Relaxed surfaces of LaNaPt2Fe6Sb24 (R-3)

Miller indices refer to the conventional cell with roughly a = 13.0 Å, c = 15.9 Å. A slab's termination, or an adsorbate's site, needn't be the most stable one. Unless it was free, the lattice is the bulk crystal's, which may come from another functional.

A (10-11) slab (12 Fe, 2 La, 2 Na, 4 Pt and 48 Sb atoms), relaxed in r2SCAN with the first 34 atoms held:
68
Lattice="9.1988 0 0 -0.0042 9.1988 0 0 0 32.6986" pbc="T T F"
Sb 3.133 1.434 12.419
Sb 6.119 1.49 12.516
Sb 3.059 7.692 12.505
La 9.186 9.19 12.51
Sb 6.044 7.748 12.602
Sb 9.097 3.133 13.953
Sb 6.068 4.595 14.047
Sb 3.158 4.681 13.967
Sb 9.193 6.119 14.009
Pt 2.282 2.283 14.803
Fe 6.902 2.273 14.797
Fe 2.274 6.903 14.793
Fe 6.904 6.903 14.797
Sb 4.582 7.653 15.63
Sb 7.686 9.183 15.581
Sb 4.68 1.447 15.68
Sb 1.428 9.098 15.653
Sb 7.729 6.019 17.019
Sb 7.65 3.109 17.106
Na 4.587 4.589 17.11
Sb 1.523 6.069 17.114
Sb 1.445 3.159 17.201
Sb 4.494 7.731 18.54
Sb 7.745 0.08 18.567
Sb 4.592 1.525 18.59
Sb 1.483 9.193 18.638
Fe 2.27 2.275 19.423
Fe 6.9 2.275 19.427
Fe 2.272 6.905 19.422
Pt 6.891 6.895 19.416
Sb 9.18 3.059 20.211
Sb 3.106 4.583 20.173
Sb 6.015 4.497 20.253
Sb 0.077 6.045 20.267
Sb 7.642 6.239 7.742
Sb 1.518 3.029 7.849
Sb 7.771 3.273 7.97
Na 4.589 4.621 7.969
Sb 1.33 5.934 8.061
Sb 4.525 7.755 9.152
Sb 7.861 0.076 9.385
Sb 4.618 1.417 9.558
Sb 1.437 9.183 9.594
Fe 2.311 2.263 10.168
Fe 6.902 2.31 10.152
Fe 2.267 6.92 10.189
Pt 6.897 6.926 10.24
Sb 0.014 3.073 10.937
Sb 6.025 4.523 11.035
Sb 3.119 4.601 10.953
Sb 0.066 6.03 11.032
Sb 3.168 1.412 21.566
La 0.013 9.177 21.639
Sb 6.105 1.476 21.675
Sb 3.077 7.67 21.669
Sb 6.017 7.747 21.766
Sb 3.146 4.659 23.219
Sb 9.094 3.129 23.295
Sb 6.047 4.583 23.288
Sb 9.179 6.101 23.355
Pt 2.31 2.198 23.881
Fe 6.826 2.189 23.889
Fe 2.329 6.973 23.885
Fe 6.832 6.964 23.91
Sb 7.73 9.179 24.638
Sb 4.575 7.64 24.726
Sb 1.374 9.095 24.749
Sb 4.67 1.449 24.801

A (3-1-24) slab (24 Fe, 4 La, 4 Na, 8 Pt and 96 Sb atoms), relaxed in r2SCAN:
136
Lattice="9.1988 0 0 -0.0083 29.093 0 0 0 29.3121" pbc="T T F"
Sb 4.602 29.069 7.991
Fe 2.419 0.017 9.002
Fe 6.782 29.049 9.023
Sb 0.003 0.426 9.633
Sb 3.074 24.679 9.673
Sb 6.104 24.696 9.687
Sb 4.51 5.388 9.753
Sb 1.476 10.199 9.774
Sb 7.724 10.229 9.827
Sb 9.105 19.961 9.769
Sb 6.035 1.885 10.326
Sb 3.142 2.001 10.288
Sb 7.827 6.819 10.338
Na 4.544 11.649 10.284
Sb 1.499 16.397 10.345
Fe 2.357 4.418 10.437
Pt 6.869 4.4 10.442
Sb 1.428 6.715 10.445
Sb 7.802 16.583 10.354
Pt 2.234 18.968 10.484
Fe 6.958 18.959 10.462
Sb 6.036 21.274 10.524
Sb 3.236 21.383 10.453
Sb 0.093 3.344 10.62
Sb 7.631 13.067 10.638
La 9.188 26.148 10.561
Sb 3.15 27.496 10.64
Sb -0.002 22.678 10.822
Sb 6.091 27.499 10.774
Sb 4.605 8.135 10.864
Sb 1.34 12.964 10.858
Sb 4.692 18.178 10.908
Fe 2.32 8.723 11.701
Fe 6.876 8.707 11.721
Fe 2.262 23.311 11.704
Fe 6.92 23.31 11.696
Sb 4.48 14.212 12.394
Sb 0 9.245 12.642
Sb 9.09 28.735 12.564
Sb 4.588 23.795 12.69
Sb 3.073 4.427 12.771
Sb 7.667 18.935 12.816
Sb 6.006 4.444 12.898
Sb 1.378 18.951 12.943
Sb 3.161 1.082 13.119
Sb 1.516 15.547 13.132
Sb 7.726 15.639 13.122
Sb 6.081 0.975 13.154
Sb 6.018 10.566 13.241
Sb 3.117 10.677 13.182
Fe 2.266 13.1 13.199
Pt 6.879 13.102 13.201
Sb 7.652 25.196 13.22
Pt 2.273 27.623 13.173
Fe 6.907 27.605 13.175
Sb 1.452 25.096 13.263
La 9.148 5.854 13.362
Na 4.567 20.38 13.432
Sb 0.01 2.477 13.503
Sb 3.162 7.228 13.602
Sb 4.585 17.002 13.58
Sb 7.746 21.752 13.589
Sb 6.1 7.264 13.735
Sb 0.063 11.992 13.697
Sb 1.504 21.766 13.703
Sb 4.675 26.558 13.788
Fe 2.276 2.93 14.618
Fe 6.926 2.926 14.611
Fe 2.252 17.429 14.701
Fe 6.902 17.425 14.694
Sb 4.495 22.891 15.524
Sb 9.115 8.364 15.615
Sb 3.078 13.092 15.577
Sb 7.666 27.682 15.609
Sb 4.593 3.354 15.732
Sb 6.016 13.128 15.71
Sb 1.423 27.696 15.723
Sb 9.167 17.879 15.809
La 0.03 14.502 15.95
Na 4.603 29.069 15.88
Sb 7.718 24.353 16.049
Pt 2.299 7.254 16.111
Fe 6.912 7.256 16.113
Sb 6.061 9.679 16.13
Sb 3.16 9.79 16.071
Fe 2.263 21.843 16.137
Pt 6.897 21.826 16.139
Sb 1.518 24.252 16.092
Sb 1.452 4.717 16.19
Sb 7.662 4.808 16.18
Sb 6.017 19.273 16.193
Sb 3.097 19.381 16.158
Sb 7.8 1.404 16.369
Sb 3.172 15.912 16.415
Sb 1.511 1.421 16.496
Sb 6.105 15.929 16.541
Sb 4.581 25.654 16.622
Sb 9.178 11.111 16.67
Sb 0.08 20.713 16.748
Sb 4.698 6.144 16.918
Fe 2.302 11.649 17.591
Fe 6.858 11.632 17.611
Fe 2.249 26.139 17.616
Fe 6.908 26.138 17.609
Sb 4.486 2.178 18.404
Sb 4.573 12.221 18.448
Sb 7.837 7.392 18.454
Sb 3.079 21.95 18.539
Sb 9.172 26.771 18.49
Sb 1.547 7.289 18.674
Sb 9.085 17.012 18.692
Sb 6.02 21.953 18.672
Fe 2.22 1.397 18.85
Pt 6.944 1.388 18.828
La 9.181 23.301 18.751
Sb 3.133 28.175 18.788
Sb 7.75 13.641 18.867
Fe 6.821 15.938 18.875
Pt 2.309 15.956 18.87
Sb 5.934 28.066 18.859
Sb 1.376 3.773 18.958
Sb 7.679 3.959 18.967
Na 4.634 8.706 19.028
Sb 1.351 13.536 18.974
Sb 6.036 18.354 19.024
Sb 3.143 18.47 18.986
Sb 0.073 0.394 19.543
Sb 1.454 10.127 19.485
Sb 7.702 10.157 19.538
Sb 4.668 14.968 19.559
Sb 3.066 24.753 19.626
Sb 6.096 24.769 19.639
Sb 9.175 19.929 19.68
Fe 6.759 20.338 20.31
Fe 2.388 20.399 20.289
Sb 4.568 20.38 21.321

A (10-11) slab (12 Fe, 2 La, 2 Na, 4 Pt and 48 Sb atoms), relaxed in r2SCAN with the first 34 atoms held:
68
Lattice="9.1988 0 0 -0.0042 9.1988 0 0 0 32.6868" pbc="T T F"
Sb 7.733 6.023 12.42
Sb 7.655 3.113 12.507
Na 4.591 4.593 12.511
Sb 1.528 6.073 12.515
Sb 1.449 3.163 12.602
Sb 4.498 7.735 13.941
Sb 7.75 0.085 13.968
Sb 4.596 1.53 13.991
Sb 1.488 9.197 14.039
Fe 2.274 2.279 14.824
Fe 6.904 2.279 14.828
Fe 2.276 6.909 14.824
Pt 6.896 6.899 14.817
Sb 9.184 3.063 15.612
Sb 3.11 4.588 15.574
Sb 6.02 4.501 15.654
Sb 0.081 6.049 15.668
Sb 3.133 1.434 17.019
Sb 6.119 1.49 17.116
Sb 3.059 7.692 17.105
La 9.186 9.19 17.11
Sb 6.044 7.748 17.202
Sb 9.097 3.133 18.552
Sb 6.068 4.595 18.647
Sb 3.158 4.681 18.567
Sb 9.193 6.119 18.609
Pt 2.282 2.283 19.403
Fe 6.902 2.273 19.397
Fe 2.274 6.903 19.393
Fe 6.904 6.903 19.397
Sb 4.582 7.653 20.23
Sb 7.686 9.183 20.181
Sb 4.68 1.447 20.28
Sb 1.428 9.098 20.253
Sb 3.1 1.561 7.742
Sb 6.109 7.703 7.839
Sb 3.114 7.784 7.848
Sb 6.077 1.513 7.89
La 9.144 0.096 8.234
Sb 9.096 3.179 9.139
Sb 3.25 4.689 9.538
Sb 0 6.057 9.541
Sb 6.015 4.587 9.729
Fe 2.247 6.936 10.124
Fe 6.932 6.9 10.146
Pt 2.263 2.294 10.201
Fe 6.898 2.292 10.197
Sb 4.586 7.69 10.933
Sb 7.64 0.004 11.022
Sb 4.669 1.439 11.017
Sb 1.45 9.119 11.077
Na 4.608 4.578 21.582
Sb 7.769 6.002 21.555
Sb 7.664 3.094 21.659
Sb 1.513 6.064 21.658
Sb 1.413 3.158 21.756
Sb 7.756 0.064 23.226
Sb 4.497 7.738 23.232
Sb 4.577 1.489 23.271
Sb 1.444 9.181 23.305
Fe 2.225 2.344 23.911
Fe 6.937 2.353 23.893
Fe 2.214 6.809 23.883
Pt 6.918 6.821 23.876
Sb 3.14 4.582 24.48
Sb 5.955 4.496 24.59
Sb 9.176 3.049 24.691
Sb 0.068 6.049 24.79

A (11-20) slab (12 Fe, 2 La, 2 Na, 4 Pt and 48 Sb atoms), relaxed in r2SCAN with the first 26 atoms held:
68
Lattice="9.1988 0 0 -0.0083 13.0061 0 0 0 27.6941" pbc="T T F"
Na 4.599 0 12.157
Fe 2.284 3.273 12.154
Pt 6.904 3.261 12.157
La -0.004 6.503 12.157
Pt 2.287 9.745 12.157
Fe 6.906 9.733 12.16
Sb 3.067 5.44 13.213
Sb 6.053 5.548 13.241
Sb 7.655 11.957 13.2
Sb 1.449 12.059 13.232
Sb 0.089 3.262 13.359
Sb 4.684 9.773 13.368
Sb 3.118 2.162 14.326
Sb 7.695 8.67 14.333
Sb 6.028 2.157 14.444
Sb 1.437 8.66 14.444
Fe 2.282 0 15.428
Fe 6.912 0.003 15.431
Sb 9.193 1.111 15.431
Sb 0.002 5.392 15.389
Fe 2.282 6.5 15.388
Fe 6.912 6.503 15.391
Sb 4.59 7.622 15.45
Sb 4.596 11.887 15.37
Sb 3.167 4.346 16.376
Sb 7.75 10.849 16.376
Sb 7.72 2.011 7.849
Sb 1.451 2.034 7.888
Sb 3.12 8.524 7.858
Sb 6.031 8.548 7.918
Sb 0.002 12.021 8.948
Sb 4.601 5.474 8.951
Sb -0.004 7.365 9.013
Sb 4.605 0.807 9.131
Fe 2.314 6.481 9.073
Fe 6.862 6.5 9.078
Fe 2.264 13.002 9.063
Fe 6.915 12.979 9.064
Sb 7.742 4.253 9.769
Sb 3.147 10.755 9.79
Sb 1.48 4.244 9.9
Sb 6.067 10.756 9.937
Sb 4.512 3.176 10.881
Sb 9.108 9.702 10.86
Sb 7.768 0.971 11.117
Sb 1.528 1.083 11.139
Sb 3.165 7.484 11.102
Sb 6.107 7.603 11.122
Sb 1.538 10.822 16.426
Sb 6.04 4.387 16.474
Sb 3.134 0.892 17.631
Sb 9.086 3.183 17.592
Sb 7.72 7.391 17.647
Sb 4.512 9.665 17.587
Sb 6.114 1 17.658
Sb 1.544 7.464 17.705
La -0.008 12.845 18.415
Pt 2.324 3.277 18.595
Fe 6.778 3.317 18.565
Pt 6.966 9.824 18.641
Fe 2.187 9.884 18.588
Sb 4.675 3.282 19.624
Sb 7.709 5.382 19.747
Sb 1.464 5.479 19.84
Sb 0.117 9.52 19.753
Sb 3.11 11.882 19.808
Sb 6.126 11.972 19.918
Na 5.751 7.896 20.45

A (11-20) slab (12 Fe, 2 La, 2 Na, 4 Pt and 48 Sb atoms), relaxed in r2SCAN with the first 26 atoms held:
68
Lattice="9.1988 0 0 -0.0083 13.0061 0 0 0 27.6941" pbc="T T F"
Na 4.599 0 12.157
Fe 2.284 3.273 12.154
Pt 6.904 3.261 12.157
La -0.004 6.503 12.157
Pt 2.287 9.745 12.157
Fe 6.906 9.733 12.16
Sb 3.067 5.44 13.213
Sb 6.053 5.548 13.241
Sb 7.655 11.957 13.2
Sb 1.449 12.059 13.232
Sb 0.089 3.262 13.359
Sb 4.684 9.773 13.368
Sb 3.118 2.162 14.326
Sb 7.695 8.67 14.333
Sb 6.028 2.157 14.444
Sb 1.437 8.66 14.444
Fe 2.282 0 15.428
Fe 6.912 0.003 15.431
Sb 9.193 1.111 15.431
Sb 0.002 5.392 15.389
Fe 2.282 6.5 15.388
Fe 6.912 6.503 15.391
Sb 4.59 7.622 15.45
Sb 4.596 11.887 15.37
Sb 3.167 4.346 16.376
Sb 7.75 10.849 16.376
Sb 7.712 2.012 7.849
Sb 1.445 2.033 7.897
Sb 3.117 8.524 7.864
Sb 6.029 8.549 7.922
Sb 4.598 5.471 8.938
Sb -0.001 12.019 8.933
Sb -0.006 7.363 9.011
Sb 4.604 0.811 9.131
Fe 2.311 6.48 9.079
Fe 6.863 6.501 9.083
Fe 2.263 13.003 9.067
Fe 6.914 12.979 9.068
Sb 7.738 4.255 9.771
Sb 3.145 10.759 9.792
Sb 1.479 4.247 9.905
Sb 6.065 10.758 9.941
Sb 9.109 9.7 10.849
Sb 4.513 3.178 10.874
Sb 7.768 0.972 11.117
Sb 1.527 1.084 11.14
Sb 3.164 7.483 11.103
Sb 6.105 7.601 11.124
Sb 1.535 10.823 16.426
Sb 6.041 4.385 16.475
Sb 3.134 0.894 17.632
Sb 9.087 3.189 17.591
Sb 7.719 7.391 17.645
Sb 4.511 9.666 17.584
Sb 6.111 0.999 17.659
Sb 1.541 7.462 17.704
La -0.008 12.855 18.417
Pt 2.325 3.277 18.6
Fe 6.78 3.31 18.566
Pt 6.963 9.826 18.639
Fe 2.186 9.887 18.588
Sb 4.679 3.27 19.629
Sb 7.707 5.374 19.75
Sb 1.459 5.474 19.844
Sb 0.115 9.531 19.751
Sb 3.114 11.884 19.807
Sb 6.127 11.975 19.92
Na 5.825 7.9 20.488

A (01-12) slab (12 Fe, 2 La, 2 Na, 4 Pt and 48 Sb atoms), relaxed in r2SCAN with the first 24 atoms held:
68
Lattice="9.1988 0 0 0 13.012 0 0 0 27.6084" pbc="T T F"
Fe 2.272 0.003 12.212
Pt 6.891 0 12.2
Sb 4.494 1.211 12.172
Sb 4.676 5.295 12.209
Pt 2.278 6.506 12.181
Fe 6.898 6.503 12.169
Sb 9.093 7.709 12.18
Sb 0.077 11.809 12.201
Sb 1.483 2.176 13.275
Sb 7.741 2.287 13.285
Sb 6.064 8.675 13.28
Sb 3.154 8.793 13.285
Sb 4.588 3.293 14.323
Sb 9.188 9.78 14.331
Sb 7.646 5.462 14.393
Sb 3.055 11.956 14.379
Sb 1.441 5.43 14.496
Sb 6.04 11.927 14.487
La 9.182 0 15.442
Fe 2.266 3.234 15.442
Fe 6.895 3.231 15.445
Na 4.583 6.506 15.442
Fe 2.27 9.781 15.439
Fe 6.9 9.778 15.442
Sb 3.078 5.378 7.801
Sb 6.119 5.394 7.813
Sb 7.696 11.856 7.839
Sb 1.473 11.882 7.853
Sb 9.198 3.196 7.993
Sb 4.598 9.813 8.064
Na 4.599 0.161 8.692
Fe 2.185 3.349 9.02
Fe 7.005 3.361 9.027
Fe 2.394 9.822 9.028
Fe 6.794 9.79 9.03
La 9.178 6.45 9.22
Sb 7.718 1.013 9.829
Sb 3.127 7.534 9.837
Sb 1.523 0.98 9.932
Sb 4.591 3.212 9.937
Sb 9.191 9.774 9.886
Sb 6.102 7.502 9.953
Sb 1.439 4.206 11.15
Sb 6.005 10.735 11.139
Sb 3.126 10.87 11.136
Sb 7.671 4.32 11.163
Sb 7.773 7.631 16.341
Sb 3.175 1.132 16.356
Sb 6.103 1.088 16.478
Sb 1.522 7.583 16.456
Sb 4.581 9.685 16.63
Sb 9.179 3.203 16.654
Sb 6.001 4.165 17.637
Sb 3.099 4.261 17.661
Sb 1.412 10.66 17.658
Sb 7.684 10.765 17.683
Fe 6.838 -0.001 18.514
Fe 2.231 6.51 18.531
Pt 6.908 6.492 18.496
Sb 4.475 7.44 18.503
Pt 2.304 12.992 18.48
Sb 9.084 1.003 18.615
Sb 0.076 5.392 18.693
Sb 4.673 11.862 18.686
Sb 5.97 2.058 19.709
Sb 1.384 8.559 19.737
Sb 3.077 2.182 19.755
Sb 7.681 8.687 19.766

A (10-11) slab (24 Fe, 4 La, 4 Na, 8 Pt and 96 Sb atoms), relaxed in r2SCAN:
136
Lattice="9.1988 0 0 0.0083 18.3975 0 0 0 34.046" pbc="T T F"
Sb 2.282 1.39 7.68
Na 4.801 3.396 7.746
Sb 2.214 16.846 7.719
Sb 3.109 6.454 7.757
Sb 6.041 6.512 7.799
Sb 7.739 4.669 9.172
Sb 0.008 1.408 9.319
Sb 1.621 4.572 9.291
Sb 7.716 13.883 9.294
Sb 0.101 10.605 9.386
Sb 9.134 16.948 9.401
Sb 1.514 13.793 9.48
Sb 0.01 7.772 9.569
Fe 2.28 16.081 10.149
Fe 2.274 2.276 10.158
Pt 6.917 2.362 10.175
Fe 2.243 6.897 10.172
Fe 6.964 6.9 10.171
Pt 6.995 11.541 10.246
Fe 2.213 11.565 10.25
Fe 6.992 16.045 10.243
Sb 3.085 9.217 10.711
Sb 6.046 9.138 10.794
Sb 4.623 15.268 10.828
Sb 6.074 18.326 10.807
Sb 3.112 18.385 10.812
Sb 4.512 3.189 10.945
Sb 4.6 6.122 10.91
Sb 4.532 12.372 10.882
Sb 1.432 6.026 12.345
Sb 1.513 3.063 12.432
Sb 7.7 6.123 12.436
Sb 1.462 15.267 12.37
La 0.078 0 12.456
Sb 7.768 3.17 12.548
La 9.194 9.225 12.544
Sb 1.509 12.308 12.48
Sb 7.721 15.325 12.465
Sb 7.771 12.388 12.583
Sb 6.128 -0.001 13.844
Sb 3.161 0.094 13.824
Sb 6.105 9.196 13.843
Sb 3.136 9.299 13.778
Sb 4.692 15.241 13.842
Sb 4.681 6.039 13.894
Sb 4.606 12.326 13.913
Sb 4.599 3.13 13.961
Fe 2.28 2.285 14.71
Fe 6.904 2.283 14.701
Pt 2.285 6.926 14.717
Fe 6.905 6.931 14.71
Fe 2.286 11.487 14.718
Fe 6.902 11.479 14.716
Pt 2.306 16.124 14.744
Fe 6.91 16.124 14.716
Sb 9.185 1.506 15.499
Sb 7.657 4.616 15.533
Sb 9.188 10.711 15.524
Sb 1.452 4.516 15.576
Sb 9.098 7.761 15.575
Sb 1.462 13.717 15.606
Sb 7.651 13.81 15.565
Sb 9.106 16.964 15.578
Sb 6.016 1.45 16.91
Sb 6.021 10.652 16.931
Sb 3.112 1.546 17.021
Sb 6.069 7.683 17.029
Sb 3.117 10.736 17.017
Na 4.584 13.799 16.982
Sb 6.075 16.873 17.025
Na 4.602 4.619 17.064
Sb 3.165 7.767 17.115
Sb 3.17 16.968 17.136
Sb 7.724 4.701 18.44
Sb 0.08 1.455 18.468
Sb 1.536 4.608 18.481
Sb 9.197 7.708 18.522
Sb 0.088 10.657 18.471
Sb 1.529 13.803 18.513
Sb 7.734 13.902 18.47
Sb 9.2 16.913 18.547
Fe 2.277 2.294 19.33
Pt 6.881 2.294 19.302
Fe 2.285 6.939 19.33
Fe 6.9 6.932 19.328
Fe 2.281 11.487 19.337
Pt 6.901 11.493 19.329
Fe 2.282 16.135 19.345
Fe 6.906 16.133 19.336
Sb 4.581 6.093 20.133
Sb 4.587 15.288 20.085
Sb 3.05 0.021 20.202
Sb 4.495 3.177 20.204
Sb 3.082 9.223 20.203
Sb 4.505 12.379 20.152
Sb 6.025 18.325 20.222
Sb 6.05 9.119 20.268
Sb 1.416 6.03 21.463
La 9.191 9.193 21.502
Sb 1.418 15.248 21.498
La 9.1 0.021 21.59
Sb 1.465 3.093 21.581
Sb 7.678 6.111 21.566
Sb 1.487 12.295 21.61
Sb 7.673 15.355 21.614
Sb 7.725 3.151 21.676
Sb 7.754 12.392 21.701
Sb 4.587 12.296 23.136
Sb 4.674 15.229 23.101
Sb 6.074 0.034 23.234
Sb 3.112 0.092 23.239
Sb 4.563 3.151 23.218
Sb 4.654 6.046 23.164
Sb 6.101 9.201 23.335
Sb 3.14 9.28 23.252
Fe 2.194 2.374 23.803
Pt 2.192 6.877 23.8
Fe 6.973 6.854 23.796
Fe 6.906 2.338 23.897
Fe 2.222 11.518 23.875
Fe 6.944 11.522 23.874
Pt 2.269 16.057 23.871
Fe 6.912 16.142 23.888
Sb 9.177 10.646 24.477
Sb 0.052 1.471 24.645
Sb 7.673 4.625 24.566
Sb 9.085 7.813 24.66
Sb 9.179 17.011 24.727
Sb 1.471 4.536 24.752
Sb 7.565 13.846 24.755
Sb 1.448 13.749 24.874
Sb 3.146 11.906 26.247
Sb 6.972 1.572 26.327
Sb 6.077 11.964 26.289
Na 4.385 15.023 26.3
Sb 6.904 17.028 26.366
